Relaxed crystal structures

Pb2(BO3)Br (P321), relaxed in r2SCAN+rVV10:
{"group": "P321", "cell": {"a": 4.964, "c": 6.663}, "sites": [["Pb", "2d", "1/3", "2/3", 0.2146], ["B", "1a", 0, 0, 0], ["O", "3e", 0.7225, 0, 0], ["Br", "1b", 0, 0, 0.5]]}

Sn2(BO3)Br (P321), relaxed in r2SCAN+rVV10:
{"group": "P321", "cell": {"a": 4.85, "c": 6.534}, "sites": [["Sn", "2d", "1/3", "2/3", 0.2102], ["B", "1a", 0, 0, 0], ["O", "3e", 0.7152, 0, 0], ["Br", "1b", 0, 0, 0.5]]}

HgBO2 (C2), relaxed in r2SCAN+rVV10:
{"group": "C2", "cell": {"a": 11.036, "b": 4.32, "c": 6.038, "beta": 113.11}, "sites": [["Hg", "4c", 0.8971, 0, 0.0455], ["B", "4c", 0.751, 0.9591, 0.3915], ["O", "4c", 0.7475, 0.0627, 0.1792], ["O", "4c", 0.7699, 0.6443, 0.4402]]}

Hg2BO3 (C2/m), relaxed in r2SCAN+rVV10:
{"group": "C2/m", "cell": {"a": 7.929, "b": 6.595, "c": 7.084, "beta": 95.49}, "sites": [["Hg", "4i", 0.8589, 0, 0.0678], ["Hg", "4f", 0.25, 0.25, 0.5], ["B", "4i", 0.4782, 0, 0.2629], ["O", "4i", 0.6324, 0, 0.1979], ["O", "8j", 0.4049, 0.1854, 0.3]]}

Hg2BO3 (C2), relaxed in r2SCAN+rVV10:
{"group": "C2", "cell": {"a": 7.998, "b": 6.508, "c": 7.172, "beta": 92.35}, "sites": [["Hg", "4c", 0.8556, 0.06, 0.0646], ["Hg", "4c", 0.2309, 0.3255, 0.514], ["B", "4c", 0.4827, 0.0997, 0.2616], ["O", "4c", 0.6301, 0.1457, 0.1853], ["O", "4c", 0.3849, 0.268, 0.3075], ["O", "4c", 0.4387, 0.8985, 0.2971]]}

Hg3(BO3)Cl (R3m), relaxed in r2SCAN+rVV10:
{"group": "R3m", "cell": {"a": 6.29, "c": 13.949}, "sites": [["Hg", "9b", 0.1424, 0.8576, 0], ["B", "3a", 0, 0, 0.7108], ["O", "9b", 0.2062, 0.7938, 0.378], ["Cl", "3a", 0, 0, 0.2086]]}

Hg3(BO3)F (R3m), relaxed in r2SCAN+rVV10:
{"group": "R3m", "cell": {"a": 6.653, "c": 8.501}, "sites": [["Hg", "9b", 0.137, 0.863, 0], ["B", "3a", 0, 0, 0.6075], ["O", "9b", 0.2135, 0.7865, 0.2758], ["F", "3a", 0, 0, 0.3056]]}

Sn2(BO3)Cl (P321), relaxed in r2SCAN+rVV10:
{"group": "P321", "cell": {"a": 4.833, "c": 6.114}, "sites": [["Sn", "2d", "1/3", "2/3", 0.2249], ["B", "1a", 0, 0, 0], ["O", "3e", 0.7141, 0, 0], ["Cl", "1b", 0, 0, 0.5]]}

Sn2(BO3)Cl (P321), relaxed in r2SCAN:
{"group": "P321", "cell": {"a": 4.852, "c": 6.248}, "sites": [["Sn", "2d", "1/3", "2/3", 0.2198], ["B", "1a", 0, 0, 0], ["O", "3e", 0.7153, 0, 0], ["Cl", "1b", 0, 0, 0.5]]}

Ge2(BO3)Br (P321), relaxed in r2SCAN+rVV10:
{"group": "P321", "cell": {"a": 4.631, "c": 6.218}, "sites": [["Ge", "2d", "1/3", "2/3", 0.1978], ["B", "1a", 0, 0, 0], ["O", "3e", 0.7017, 0, 0], ["Br", "1b", 0, 0, 0.5]]}
